Relaxed point defects in AgSe6Y4Na3S2 (P2/m)

Each is one defect in a periodic cell, named by the atoms that it adds and removes. Nearby atoms may have rearranged, and its site needn't be the most stable one. Unless it was free, the lattice is the bulk crystal's, which may come from another functional.

Se in place of one Y atom (Ag8Na24S16Se49Y31, charge +1), loosely relaxed in r2SCAN:
128
Lattice="7.1003 -8.209 0.024 7.1003 8.209 0.024 0.0446 0 27.4504" pbc="T T T"
Ag 1.294 -0.004 0.63
Ag 8.439 -4.137 0.687
Ag 8.431 -0.004 0.679
Ag 8.44 4.127 0.688
Se 9.581 -2.056 1.937
Se 9.582 2.048 1.937
Se 5.96 -4.113 1.956
Se 2.548 -1.974 1.964
Se 5.856 -0.004 2.003
Se 13.043 -0.003 1.993
Se 2.548 1.967 1.966
Se 5.959 4.105 1.957
Y 7.19 -6.154 3.483
Y 3.588 -4.099 3.529
Y 7.185 -2.045 3.489
Y 7.185 2.036 3.489
Y 3.587 4.094 3.529
Y 7.192 6.147 3.483
Se 3.622 -0.004 3.636
Y 10.722 -0.005 3.611
Se 8.313 -4.09 5.147
Se 4.709 -1.907 5.064
Se 1.395 -0.003 5.064
Se 8.329 -0.003 5.147
Se 4.708 1.899 5.064
Se 8.313 4.081 5.147
Se 11.931 -2.075 5.181
Se 11.93 2.067 5.181
Na 5.999 -4.164 7.114
Na 2.408 -2.066 7.065
Na 9.511 -2.054 7.058
Na 5.971 -0.005 7.078
Na 13 -0.003 7.131
Na 9.512 2.049 7.06
Na 2.407 2.061 7.068
Na 6.002 4.156 7.112
Se 7.145 -6.174 8.888
Se 3.593 -4.11 8.868
Se 7.136 -2.059 8.877
Se 3.588 -0.002 8.882
Se 10.679 -0.004 8.903
Se 7.135 2.052 8.876
Se 3.594 4.104 8.867
Se 7.145 6.167 8.887
Y 8.318 -4.107 10.526
Y 4.769 -2.056 10.514
Y 11.869 -2.053 10.544
Y 1.221 -0.004 10.52
Y 8.31 -0.003 10.524
Y 11.867 2.047 10.545
Y 4.77 2.05 10.514
Y 8.317 4.102 10.526
S 2.399 2.055 11.949
S 5.947 -4.109 11.956
S 2.399 -2.061 11.951
S 9.492 -2.055 11.965
S 5.944 -0.003 11.957
S 13.041 -0.003 11.989
S 9.492 2.049 11.965
S 5.946 4.103 11.956
Na 7.128 -6.157 13.773
Na 3.579 -4.108 13.761
Na 7.128 -2.055 13.771
Na 3.583 -0.001 13.762
Na 10.676 -0.002 13.785
Na 7.129 2.051 13.771
Na 3.578 4.104 13.761
Na 7.128 6.153 13.772
S 8.306 -4.105 15.529
S 4.756 -2.053 15.514
S 11.856 -2.052 15.538
S 1.206 -0.001 15.503
S 8.306 0 15.529
S 4.757 2.052 15.515
S 11.857 2.051 15.538
S 8.305 4.104 15.528
Y 5.929 -4.104 16.978
Y 2.382 -2.053 16.967
Y 9.483 -2.052 16.991
Y 5.93 -0.002 16.978
Y 13.03 -0.001 17.001
Y 2.382 2.051 16.967
Y 9.483 2.052 16.99
Y 5.929 4.105 16.978
Se 7.106 -6.157 18.596
Se 10.658 -4.105 18.61
Se 7.108 -2.053 18.597
Se 3.558 0 18.587
Se 10.658 0 18.61
Se 7.107 2.052 18.597
Se 10.658 4.104 18.611
Se 7.106 6.157 18.597
Na 8.285 -4.104 20.449
Na 4.736 -2.051 20.438
Na 1.182 0 20.423
Na 4.736 2.052 20.438
Na 8.285 4.104 20.449
Na 11.832 -2.052 20.462
Na 8.286 0 20.453
Na 11.832 2.052 20.463
Se 5.92 -4.103 22.338
Se 2.343 -2.053 22.309
Se 9.441 -2.052 22.348
Se 5.926 0 22.338
Se 2.343 2.054 22.309
Se 9.44 2.052 22.348
Se 5.92 4.103 22.337
Se 13.008 0 22.359
Y 10.645 -4.108 23.924
Y 3.544 0.001 23.889
Y 10.639 0 23.934
Y 10.644 4.108 23.924
Y 7.06 -6.161 23.973
Y 7.06 -2.057 23.985
Y 7.06 2.058 23.986
Y 7.06 6.161 23.974
Se 8.301 -4.119 25.547
Se 1.199 0 25.498
Se 8.301 4.119 25.547
Se 11.745 -2.053 25.585
Se 4.646 -2.045 25.555
Se 8.275 0 25.554
Se 4.646 2.045 25.555
Se 11.746 2.053 25.585
Ag 5.815 -4.094 26.785
Ag 5.801 0 26.849
Ag 12.919 0.001 26.814
Ag 5.815 4.096 26.785

Se in place of one Y atom (Ag8Na24S16Se49Y31, charge -1), loosely relaxed in r2SCAN:
128
Lattice="7.1003 -8.209 0.024 7.1003 8.209 0.024 0.0446 0 27.4504" pbc="T T T"
Ag 8.293 -3.868 0.62
Ag 1.371 -0.006 0.692
Ag 8.252 0.125 0.743
Ag 8.543 4.266 0.741
Se 2.357 2.289 1.55
Se 6 4.101 1.926
Se 5.849 -4.046 1.962
Se 9.509 -1.933 1.952
Se 13.036 -0.033 1.957
Se 9.598 2.095 1.971
Se 2.562 -1.95 2.074
Se 5.821 -0.002 2.082
Y 7.252 -6.118 3.313
Y 10.625 -4.131 3.338
Y 7.176 2.01 3.468
Y 7.223 6.149 3.47
Y 7.077 -2.049 3.602
Y 10.705 -0.002 3.591
Y 3.626 -4.052 3.692
Se 3.49 0.202 3.9
Se 8.412 -4.164 5.077
Se 11.912 -2.109 5.131
Se 1.318 0.064 5.104
Se 4.703 2.015 5.094
Se 8.324 0.007 5.191
Se 11.982 1.948 5.15
Se 8.267 4.073 5.193
Se 5.004 -2.433 5.44
Na 2.522 -2.091 6.929
Na 9.502 -2.099 6.949
Na 5.92 -0.117 6.934
Na 6.107 -4.352 7.04
Na 13.002 -0.068 7.043
Na 9.538 2.027 6.986
Na 2.415 2.07 7.004
Na 5.984 4.147 7.037
Se 7.173 -6.223 8.941
Se 7.169 -2.103 8.926
Se 3.602 -0.033 8.897
Se 10.704 -0.035 8.925
Se 7.15 2.015 8.901
Se 10.707 4.046 8.943
Se 3.607 4.078 8.895
Se 7.165 6.132 8.906
Y 8.335 -4.132 10.532
Y 4.791 -2.095 10.494
Y 11.889 -2.082 10.537
Y 1.244 -0.047 10.514
Y 8.325 -0.043 10.514
Y 4.788 2.017 10.502
Y 11.88 2.014 10.545
Y 8.332 4.065 10.514
S 5.96 -4.141 11.986
S 2.416 -2.094 11.971
S 9.518 -2.086 12
S 5.955 -0.034 11.979
S 13.061 -0.036 12.014
S 2.415 2.02 11.973
S 9.503 2.014 11.995
S 5.958 4.07 11.98
Na 7.137 -6.179 13.748
Na 7.135 -2.078 13.745
Na 3.588 -0.023 13.731
Na 7.134 2.026 13.744
Na 3.589 4.081 13.733
Na 7.136 6.132 13.743
Na 10.682 -0.026 13.758
Na 10.685 4.08 13.757
S 8.312 -4.111 15.535
S 4.76 -2.058 15.524
S 11.861 -2.059 15.548
S 1.211 -0.007 15.509
S 8.309 -0.009 15.535
S 4.758 2.046 15.522
S 11.858 2.045 15.544
S 8.309 4.099 15.532
Y 5.936 -4.112 16.977
Y 2.383 -2.056 16.967
Y 9.486 -2.057 16.991
Y 5.935 0 16.979
Y 13.037 -0.002 17.001
Y 2.384 2.048 16.968
Y 9.484 2.049 16.989
Y 5.936 4.098 16.978
Se 7.11 -6.16 18.599
Se 10.663 -4.106 18.609
Se 7.108 -2.053 18.595
Se 3.561 -0.003 18.584
Se 10.663 -0.002 18.609
Se 7.113 2.051 18.6
Se 10.662 4.102 18.609
Se 7.108 6.154 18.598
Na 8.277 -4.091 20.484
Na 4.73 -2.04 20.478
Na 11.834 -2.044 20.509
Na 1.174 0.008 20.465
Na 8.283 0.012 20.488
Na 4.736 2.066 20.476
Na 11.828 2.057 20.508
Na 8.28 4.112 20.494
Se 5.897 -4.084 22.307
Se 2.335 -2.033 22.292
Se 9.443 -2.021 22.317
Se 5.909 0.04 22.309
Se 13 0.016 22.35
Se 2.336 2.079 22.285
Se 9.436 2.073 22.335
Se 5.913 4.126 22.329
Y 10.626 -4.08 23.934
Y 3.528 0.03 23.896
Y 10.635 4.134 23.936
Y 7.057 -6.135 23.977
Y 7.051 -2.015 23.96
Y 10.62 0.021 23.956
Y 7.061 2.08 24.005
Y 7.062 6.183 23.994
Se 8.257 -4.059 25.461
Se 4.646 -2.006 25.518
Se 1.195 0.024 25.491
Se 8.258 0.021 25.547
Se 4.641 2.072 25.525
Se 8.303 4.136 25.547
Se 11.743 -2.036 25.563
Se 11.749 2.075 25.56
Ag 5.751 -4.062 26.814
Ag 12.941 0.016 26.821
Ag 5.837 4.113 26.793
Ag 5.696 0.037 26.944

Se in place of one Y atom (Ag8Na24S16Se49Y31, charge -3), loosely relaxed in r2SCAN:
128
Lattice="7.1003 -8.209 0.024 7.1003 8.209 0.024 0.0446 0 27.4504" pbc="T T T"
Ag 1.056 0.793 0.428
Ag 8.476 -4.353 0.779
Ag 8.328 -0.014 0.825
Ag 8.469 3.947 0.774
Se 1.946 -1.771 0.937
Se 5.955 -4.142 2.008
Se 9.559 -2.098 1.959
Se 5.968 0.051 1.958
Se 9.639 2.038 1.989
Se 5.964 4.181 2.006
Se 13.029 0.073 2.052
Se 2.56 1.987 2.079
Se 3.136 -1.525 2.979
Y 7.464 6.274 3.445
Y 7.077 -2.014 3.527
Y 7.1 2.061 3.534
Y 7.275 -6.191 3.638
Y 10.685 -0.061 3.612
Y 3.627 4.051 3.624
Y 3.653 -4.148 3.69
Se 8.351 -4.078 5.215
Se 11.927 -2.035 5.161
Se 8.309 0.002 5.188
Se 8.33 4.115 5.179
Se 11.861 1.984 5.264
Se 4.88 2.156 5.252
Se 4.947 -2.235 5.384
Se 0.996 0.045 5.37
Na 2.463 -1.956 6.786
Na 5.887 0.011 6.842
Na 2.491 1.98 6.813
Na 9.527 -2.048 6.919
Na 9.467 2.079 6.938
Na 5.982 4.172 6.908
Na 6.03 -4.247 6.997
Na 12.95 -0.044 7.025
Se 3.599 0.001 8.948
Se 3.596 4.113 8.947
Se 7.152 -6.16 8.984
Se 3.595 -4.115 8.954
Se 7.163 -2.051 8.966
Se 10.686 0.002 8.979
Se 7.154 2.051 8.958
Se 7.15 6.148 8.972
Y 8.328 -4.102 10.546
Y 4.782 -2.055 10.512
Y 1.228 -0.002 10.514
Y 8.318 0 10.549
Y 4.779 2.055 10.515
Y 8.328 4.1 10.543
Y 11.88 -2.055 10.561
Y 11.88 2.056 10.565
S 5.953 -4.098 12.034
S 2.412 -2.052 12.013
S 5.95 0.001 12.027
S 2.415 2.052 12.016
S 5.953 4.1 12.033
S 9.509 -2.05 12.052
S 13.058 -0.002 12.06
S 9.507 2.05 12.051
Na 7.147 -6.153 13.713
Na 3.593 -4.098 13.704
Na 7.142 -2.048 13.715
Na 3.595 0.002 13.701
Na 10.695 0.002 13.729
Na 7.144 2.055 13.714
Na 3.594 4.105 13.705
Na 7.147 6.157 13.715
S 8.316 -4.096 15.542
S 4.766 -2.043 15.53
S 1.215 0.009 15.517
S 8.315 0.01 15.542
S 4.768 2.062 15.53
S 8.317 4.114 15.543
S 11.868 -2.043 15.553
S 11.867 2.061 15.554
Y 5.939 -4.094 16.976
Y 2.39 -2.041 16.964
Y 9.491 -2.042 16.985
Y 5.939 0.01 16.975
Y 13.04 0.009 17.001
Y 2.39 2.062 16.963
Y 9.491 2.062 16.989
Y 5.94 4.116 16.976
Se 7.116 -6.145 18.597
Se 10.667 -4.094 18.609
Se 7.118 -2.04 18.596
Se 3.566 0.011 18.587
Se 10.666 0.009 18.608
Se 7.115 2.062 18.598
Se 10.667 4.116 18.611
Se 7.117 6.166 18.599
Na 8.292 -4.083 20.499
Na 4.748 -2.029 20.49
Na 11.838 -2.047 20.517
Na 1.188 0.011 20.475
Na 8.289 0.006 20.506
Na 4.74 2.058 20.494
Na 11.84 2.064 20.515
Na 8.286 4.108 20.504
Se 5.92 -4.067 22.281
Se 2.362 -2.034 22.255
Se 9.461 -2.039 22.302
Se 5.931 0.011 22.295
Se 13.01 0.015 22.292
Se 2.369 2.078 22.251
Se 9.461 2.059 22.287
Se 5.911 4.108 22.286
Y 7.082 -6.117 23.916
Y 10.642 -4.092 23.936
Y 3.551 0.021 23.903
Y 10.653 0.018 23.934
Y 10.634 4.123 23.918
Y 7.079 6.162 23.933
Y 7.095 -2.027 23.99
Y 7.09 2.055 23.97
Se 1.16 0.036 25.368
Se 8.299 -4.089 25.513
Se 4.677 -2.045 25.487
Se 11.797 -2.043 25.527
Se 8.323 0.021 25.512
Se 4.675 2.069 25.503
Se 11.794 2.084 25.512
Se 8.285 4.108 25.463
Ag 5.855 -4.07 26.89
Ag 5.802 -0.001 26.862
Ag 5.841 4.087 26.897
Ag 12.699 0.012 26.975

Se in place of one Y atom (Ag8Na24S16Se49Y31, charge -2, atomic moments summing to 0.7 μB), loosely relaxed in r2SCAN:
128
Lattice="7.1003 -8.209 0.024 7.1003 8.209 0.024 0.0446 0 27.4504" pbc="T T T"
Ag 1.066 0.826 0.399
Ag 8.453 -4.317 0.756
Ag 8.316 -0.012 0.828
Ag 8.481 4.054 0.804
Se 2.095 -1.698 1.085
Se 5.906 -4.103 2.001
Se 9.578 -2.093 1.953
Se 5.937 -0.005 1.979
Se 13.053 0.032 2.017
Se 9.611 2.067 1.989
Se 5.952 4.133 1.987
Se 2.551 2.026 2.052
Se 3.088 -1.374 3.192
Y 7.131 -2.027 3.521
Y 7.083 2.02 3.536
Y 7.319 6.189 3.489
Y 7.255 -6.168 3.559
Y 10.688 -0.038 3.575
Y 3.625 4.048 3.63
Y 3.637 -4.133 3.706
Se 11.936 -2.023 5.148
Se 8.342 -4.104 5.199
Se 8.332 -0.006 5.177
Se 11.893 1.993 5.228
Se 4.869 2.151 5.245
Se 8.323 4.092 5.176
Se 1.062 0.001 5.264
Se 4.952 -2.214 5.361
Na 9.519 -2.06 6.948
Na 2.453 -2.012 6.883
Na 5.915 0.032 6.883
Na 2.484 1.98 6.852
Na 5.984 4.148 6.947
Na 6.018 -4.228 7.019
Na 12.99 -0.038 7.034
Na 9.493 2.042 6.974
Se 7.155 -6.171 8.943
Se 3.597 -4.117 8.916
Se 7.16 -2.054 8.932
Se 3.6 -0.005 8.917
Se 10.691 -0.005 8.943
Se 7.155 2.049 8.933
Se 3.599 4.108 8.914
Se 7.153 6.149 8.937
Y 8.334 -4.107 10.525
Y 4.78 -2.058 10.502
Y 11.876 -2.059 10.543
Y 1.235 -0.005 10.503
Y 8.324 -0.004 10.532
Y 11.878 2.05 10.546
Y 4.776 2.052 10.502
Y 8.334 4.096 10.529
S 5.958 -4.105 12.003
S 2.409 -2.055 11.991
S 9.507 -2.055 12.022
S 5.953 -0.001 11.999
S 13.06 -0.004 12.03
S 2.411 2.05 11.992
S 9.509 2.046 12.023
S 5.956 4.1 12.002
Na 7.147 -6.154 13.719
Na 3.596 -4.101 13.706
Na 7.142 -2.049 13.719
Na 3.597 0.002 13.706
Na 10.697 0.001 13.731
Na 7.144 2.055 13.718
Na 3.597 4.105 13.706
Na 7.145 6.156 13.72
S 8.317 -4.096 15.535
S 4.765 -2.044 15.523
S 11.867 -2.044 15.547
S 1.215 0.008 15.511
S 8.316 0.01 15.533
S 4.768 2.062 15.522
S 11.866 2.061 15.548
S 8.318 4.112 15.536
Y 5.939 -4.094 16.974
Y 2.389 -2.042 16.964
Y 9.491 -2.041 16.985
Y 5.939 0.009 16.972
Y 13.039 0.008 16.999
Y 2.39 2.06 16.962
Y 9.49 2.06 16.988
Y 5.94 4.115 16.974
Se 7.114 -6.145 18.6
Se 10.667 -4.094 18.612
Se 7.118 -2.041 18.599
Se 3.567 0.01 18.591
Se 10.666 0.009 18.614
Se 7.114 2.062 18.601
Se 10.666 4.116 18.614
Se 7.116 6.165 18.602
Na 8.292 -4.08 20.488
Na 4.749 -2.028 20.481
Na 11.835 -2.048 20.514
Na 1.183 0.014 20.463
Na 8.287 0.008 20.501
Na 4.74 2.061 20.488
Na 11.835 2.067 20.508
Na 8.283 4.108 20.499
Se 5.919 -4.067 22.303
Se 2.356 -2.037 22.277
Se 9.457 -2.039 22.321
Se 5.935 0.016 22.317
Se 13.009 0.012 22.314
Se 2.363 2.076 22.267
Se 9.453 2.063 22.316
Se 5.916 4.101 22.314
Y 7.076 -6.122 23.926
Y 10.639 -4.098 23.941
Y 3.555 0.02 23.902
Y 10.648 0.017 23.943
Y 10.637 4.124 23.93
Y 7.07 6.156 23.949
Y 7.089 -2.025 24.001
Y 7.088 2.054 24.004
Se 1.163 0.023 25.389
Se 8.296 -4.092 25.523
Se 4.669 -2.04 25.511
Se 11.781 -2.05 25.543
Se 8.324 0.016 25.542
Se 4.665 2.064 25.527
Se 11.788 2.083 25.531
Se 8.295 4.116 25.516
Ag 5.85 -4.072 26.87
Ag 5.802 0.003 26.871
Ag 12.73 0.005 26.928
Ag 5.843 4.097 26.865

Na in place of one S atom (Ag8Na25S15Se48Y32, charge +1), relaxed in r2SCAN:
128
Lattice="7.1003 -8.209 0.024 7.1003 8.209 0.024 0.0446 0 27.4504" pbc="T T T"
Ag 8.418 -4.106 0.678
Ag 1.318 -0.002 0.654
Ag 8.418 -0.002 0.679
Ag 8.418 4.103 0.679
Se 5.937 -4.106 1.945
Se 2.487 -2.053 1.904
Se 9.587 -2.055 1.929
Se 5.937 -0.002 1.946
Se 2.487 2.051 1.901
Se 9.586 2.05 1.928
Se 5.937 4.102 1.946
Se 13.037 -0.002 1.969
Y 7.171 -6.158 3.481
Y 3.591 -4.107 3.539
Y 7.17 -2.054 3.483
Y 3.592 0 3.539
Y 7.169 2.05 3.483
Y 3.592 4.1 3.539
Y 7.169 6.155 3.483
Y 10.692 -0.002 3.564
Se 8.318 -4.108 5.141
Se 4.791 -2.053 5.141
Se 1.218 -0.001 5.117
Se 8.316 -0.002 5.139
Se 4.79 2.05 5.142
Se 8.316 4.103 5.139
Se 11.891 -2.056 5.165
Se 11.894 2.05 5.164
Na 2.408 -2.052 6.935
Na 5.961 -4.112 6.955
Na 9.509 -2.056 6.959
Na 5.954 0.002 6.952
Na 13.061 0.002 6.977
Na 2.405 2.048 6.957
Na 9.507 2.051 6.958
Na 5.954 4.095 6.953
Se 3.578 -4.105 8.841
Se 7.155 -6.159 8.9
Se 7.133 -2.053 8.855
Se 3.569 0.018 8.887
Se 10.678 -0.004 8.864
Se 7.138 2.049 8.863
Se 3.569 4.081 8.887
Se 7.134 6.152 8.855
Y 4.765 -2.056 10.442
Y 1.184 -0.042 10.443
Y 8.284 -4.068 10.467
Y 11.865 -2.054 10.464
Y 8.315 -0.001 10.48
Y 4.809 2.049 10.456
Y 11.852 2.05 10.465
Y 8.314 4.1 10.479
S 5.921 -4.105 11.939
S 2.393 -2.061 11.927
S 5.944 -0.01 11.939
S 9.485 2.05 11.944
S 5.943 4.11 11.938
S 9.495 -2.049 11.952
S 13.021 -0.005 11.963
Na 2.403 2.06 13.552
Na 6.63 -6.162 13.713
Na 7.175 -2.102 13.743
Na 3.826 -0.43 13.723
Na 7.104 2.051 13.73
Na 7.177 6.206 13.744
Na 10.937 -3.671 13.752
Na 10.613 0.032 13.751
Na 10.614 4.072 13.751
S 8.347 -4.152 15.486
S 4.79 -2.112 15.547
S 8.298 -0.003 15.523
S 1.247 0.054 15.461
S 4.708 2.056 15.464
S 8.298 4.113 15.524
S 11.892 -1.985 15.572
S 11.805 2.055 15.582
Y 5.947 -4.123 17.009
Y 2.385 -2.058 16.975
Y 9.486 -2.04 17
Y 5.938 -0.004 16.977
Y 13.047 0.025 17.035
Y 2.398 2.056 17.048
Y 9.454 2.055 17.018
Y 5.938 4.115 16.979
Se 7.119 -6.153 18.63
Se 10.675 -4.083 18.617
Se 7.117 -2.053 18.589
Se 3.574 -0.015 18.592
Se 10.661 0.003 18.617
Se 7.08 2.055 18.593
Se 10.661 4.107 18.616
Se 7.118 6.165 18.59
Na 8.29 -4.094 20.515
Na 4.738 -2.055 20.499
Na 11.84 -2.046 20.524
Na 1.189 -0.007 20.49
Na 8.285 0 20.505
Na 4.739 2.053 20.501
Na 11.836 2.054 20.525
Na 8.285 4.107 20.505
Se 5.925 -4.103 22.328
Se 2.35 -2.052 22.304
Se 9.451 -2.05 22.328
Se 5.926 0 22.326
Se 2.352 2.053 22.301
Se 9.45 2.053 22.326
Se 5.926 4.106 22.326
Se 13.026 0.001 22.351
Y 10.651 -4.103 23.928
Y 3.55 0.001 23.904
Y 10.65 0.002 23.928
Y 10.65 4.106 23.928
Y 7.073 -6.156 23.983
Y 7.072 -2.051 23.985
Y 7.071 2.053 23.983
Y 7.072 6.157 23.985
Se 8.305 -4.103 25.521
Se 4.656 -2.051 25.54
Se 1.205 0.001 25.497
Se 8.304 0.002 25.522
Se 4.656 2.053 25.539
Se 8.305 4.105 25.522
Se 11.756 -2.051 25.565
Se 11.757 2.053 25.564
Ag 5.824 -4.103 26.789
Ag 5.823 0.001 26.79
Ag 12.924 0.001 26.813
Ag 5.823 4.105 26.79

Na in place of one S atom (Ag8Na25S15Se48Y32, charge +3), relaxed in r2SCAN:
128
Lattice="7.1003 -8.209 0.024 7.1003 8.209 0.024 0.0446 0 27.4504" pbc="T T T"
Ag 1.324 0.001 0.647
Ag 8.423 -4.107 0.671
Ag 8.418 -0.001 0.673
Ag 8.417 4.105 0.674
Se 5.944 -4.107 1.934
Se 2.49 -2.053 1.885
Se 9.59 -2.053 1.909
Se 5.934 -0.005 1.931
Se 2.492 2.052 1.888
Se 9.593 2.051 1.904
Se 5.934 4.106 1.931
Se 13.045 0 1.958
Y 7.172 -2.052 3.448
Y 7.172 2.051 3.436
Y 7.172 6.154 3.448
Y 7.178 -6.158 3.451
Y 3.596 -4.107 3.494
Y 3.588 -0.003 3.501
Y 10.696 -0.001 3.518
Y 3.588 4.105 3.501
Se 8.316 -4.103 5.14
Se 4.785 -2.051 5.127
Se 1.216 -0.005 5.115
Se 8.323 0.004 5.116
Se 4.78 2.051 5.122
Se 11.902 2.05 5.147
Se 8.322 4.096 5.116
Se 11.885 -2.056 5.15
Na 5.927 -4.101 6.838
Na 2.402 -2.083 6.821
Na 9.506 -2.029 6.845
Na 5.943 0.024 6.796
Na 2.394 2.049 6.845
Na 9.556 2.049 6.839
Na 5.942 4.078 6.795
Na 13.027 -0.008 6.862
Se 7.068 -1.912 8.788
Se 7.281 2.05 8.788
Se 7.068 6.011 8.786
Se 3.6 -4.087 8.868
Se 10.699 -0.023 8.892
Se 7.211 -6.161 8.95
Se 3.52 0.086 8.956
Se 3.519 4.011 8.956
Y 8.139 -3.858 10.277
Y 1.038 -0.254 10.252
Y 5.06 2.049 10.277
Y 11.818 -2.1 10.48
Y 4.718 -2.012 10.46
Y 8.377 0.025 10.516
Y 11.873 2.049 10.466
Y 8.377 4.074 10.515
S 5.975 -4.091 11.918
S 9.46 -2.11 11.939
S 2.358 -2.001 11.915
S 5.924 0.046 11.915
S 13.073 -0.024 11.938
S 5.924 4.053 11.914
S 9.527 2.05 11.972
Na 6.539 -6.176 13.789
Na 10.993 -3.621 13.826
Na 7.177 -2.112 13.821
Na 3.88 -0.479 13.799
Na 7.105 2.054 13.818
Na 7.177 6.217 13.821
Na 10.612 0.045 13.854
Na 10.614 4.062 13.853
Na 2.395 2.061 13.976
S 8.36 -4.175 15.481
S 8.289 -0.007 15.533
S 1.26 0.08 15.451
S 4.684 2.058 15.451
S 8.29 4.121 15.532
S 4.806 -2.143 15.568
S 11.906 -1.95 15.594
S 11.778 2.056 15.624
Y 2.393 -2.068 17.016
Y 9.493 -2.027 17.041
Y 5.946 -0.021 17.021
Y 5.947 4.136 17.022
Y 5.938 -4.13 17.07
Y 13.037 0.037 17.097
Y 9.436 2.057 17.071
Y 2.405 2.058 17.188
Se 10.687 -4.062 18.648
Se 7.128 -2.06 18.608
Se 3.585 -0.032 18.622
Se 10.655 0.008 18.645
Se 7.056 2.058 18.606
Se 10.655 4.107 18.643
Se 7.129 6.176 18.607
Se 7.115 -6.151 18.68
Na 8.297 -4.079 20.6
Na 4.74 -2.065 20.574
Na 11.846 -2.032 20.602
Na 1.191 -0.02 20.576
Na 8.285 0.004 20.574
Na 4.739 2.057 20.587
Na 11.823 2.058 20.615
Na 8.285 4.111 20.575
Se 5.924 -4.102 22.345
Se 2.348 -2.054 22.322
Se 9.45 -2.043 22.346
Se 5.924 0.001 22.339
Se 2.348 2.055 22.317
Se 9.443 2.056 22.344
Se 5.924 4.11 22.34
Se 13.024 0.004 22.37
Y 10.65 -4.1 23.944
Y 3.55 0.001 23.92
Y 10.649 0.005 23.949
Y 10.649 4.106 23.949
Y 7.067 -6.153 24.004
Y 7.065 -2.048 24.004
Y 7.063 2.055 24.002
Y 7.064 6.159 24.006
Se 8.304 -4.101 25.529
Se 1.204 0.003 25.506
Se 8.3 0.004 25.531
Se 8.301 4.105 25.531
Se 4.646 -2.05 25.558
Se 11.745 -2.049 25.582
Se 4.645 2.055 25.554
Se 11.749 2.055 25.583
Ag 5.826 -4.101 26.773
Ag 5.821 0.003 26.771
Ag 12.927 0.001 26.797
Ag 5.821 4.106 26.771

Na in place of one S atom (Ag8Na25S15Se48Y32, charge +2, atomic moments summing to 0.3 μB), relaxed in r2SCAN:
128
Lattice="7.1003 -8.209 0.024 7.1003 8.209 0.024 0.0446 0 27.4504" pbc="T T T"
Ag 1.319 -0.002 0.65
Ag 8.419 -4.105 0.674
Ag 8.419 -0.002 0.674
Ag 8.418 4.102 0.674
Se 5.938 -4.106 1.942
Se 2.487 -2.055 1.896
Se 9.588 -2.054 1.921
Se 5.937 -0.002 1.94
Se 2.487 2.051 1.893
Se 9.588 2.05 1.919
Se 5.936 4.102 1.94
Se 13.039 -0.002 1.966
Y 7.173 -6.159 3.465
Y 3.592 -4.108 3.52
Y 7.17 -2.052 3.466
Y 3.591 -0.001 3.518
Y 10.693 -0.001 3.543
Y 7.17 2.05 3.463
Y 3.591 4.101 3.519
Y 7.17 6.152 3.465
Se 8.319 -4.106 5.133
Se 4.79 -2.052 5.133
Se 1.219 -0.003 5.108
Se 8.318 0 5.129
Se 4.787 2.049 5.133
Se 8.318 4.101 5.129
Se 11.89 -2.057 5.157
Se 11.896 2.05 5.157
Na 5.956 -4.109 6.894
Na 2.411 -2.06 6.877
Na 9.512 -2.047 6.9
Na 5.951 0.011 6.881
Na 13.056 -0.001 6.917
Na 2.398 2.047 6.899
Na 9.524 2.051 6.905
Na 5.948 4.087 6.881
Se 3.583 -4.1 8.844
Se 7.115 -2.007 8.826
Se 7.183 2.05 8.834
Se 7.115 6.106 8.825
Se 7.176 -6.159 8.911
Se 3.553 0.042 8.905
Se 10.683 -0.009 8.868
Se 3.552 4.057 8.904
Y 8.221 -3.976 10.382
Y 4.749 -2.044 10.442
Y 1.12 -0.133 10.358
Y 4.915 2.05 10.379
Y 11.849 -2.066 10.465
Y 8.337 0.009 10.491
Y 11.856 2.05 10.46
Y 8.337 4.091 10.49
S 5.944 -4.102 11.929
S 9.485 -2.073 11.943
S 2.384 -2.035 11.918
S 5.93 0.013 11.927
S 5.93 4.087 11.926
S 13.044 -0.007 11.952
S 9.498 2.05 11.95
Na 6.587 -6.161 13.751
Na 10.953 -3.648 13.781
Na 7.18 -2.097 13.769
Na 3.846 -0.453 13.753
Na 10.614 0.038 13.793
Na 2.398 2.058 13.767
Na 7.105 2.052 13.772
Na 10.614 4.066 13.793
Na 7.181 6.202 13.77
S 1.256 0.07 15.445
S 4.689 2.055 15.446
S 8.356 -4.17 15.471
S 4.799 -2.129 15.546
S 8.293 -0.006 15.522
S 8.293 4.115 15.522
S 11.9 -1.97 15.572
S 11.789 2.054 15.596
Y 5.941 -4.129 17.031
Y 2.391 -2.063 16.988
Y 9.491 -2.037 17.013
Y 5.938 -0.014 16.99
Y 9.445 2.054 17.038
Y 5.939 4.123 16.991
Y 13.042 0.03 17.056
Y 2.401 2.055 17.107
Se 7.116 -6.154 18.647
Se 10.681 -4.075 18.627
Se 7.121 -2.059 18.589
Se 3.579 -0.025 18.603
Se 10.658 0.004 18.622
Se 7.067 2.054 18.59
Se 10.658 4.105 18.621
Se 7.123 6.169 18.589
Na 4.739 -2.065 20.536
Na 1.189 -0.014 20.53
Na 8.281 0.001 20.532
Na 4.738 2.053 20.545
Na 8.281 4.109 20.532
Na 8.292 -4.084 20.551
Na 11.843 -2.032 20.558
Na 11.831 2.054 20.57
Se 5.928 -4.103 22.336
Se 2.35 -2.054 22.312
Se 9.452 -2.047 22.335
Se 5.926 -0.002 22.332
Se 2.352 2.054 22.309
Se 9.448 2.053 22.333
Se 5.926 4.109 22.331
Se 13.027 0.002 22.362
Y 10.653 -4.102 23.934
Y 3.552 0 23.911
Y 10.651 0.002 23.937
Y 10.651 4.105 23.936
Y 7.072 -6.155 23.993
Y 7.071 -2.05 23.994
Y 7.069 2.053 23.99
Y 7.071 6.157 23.994
Se 8.306 -4.102 25.524
Se 4.653 -2.051 25.547
Se 1.206 0.001 25.5
Se 8.305 0.003 25.525
Se 4.653 2.053 25.545
Se 8.305 4.104 25.524
Se 11.754 -2.051 25.571
Se 11.754 2.054 25.572
Ag 5.824 -4.102 26.785
Ag 5.824 0.001 26.783
Ag 12.924 0.001 26.809
Ag 5.823 4.105 26.784
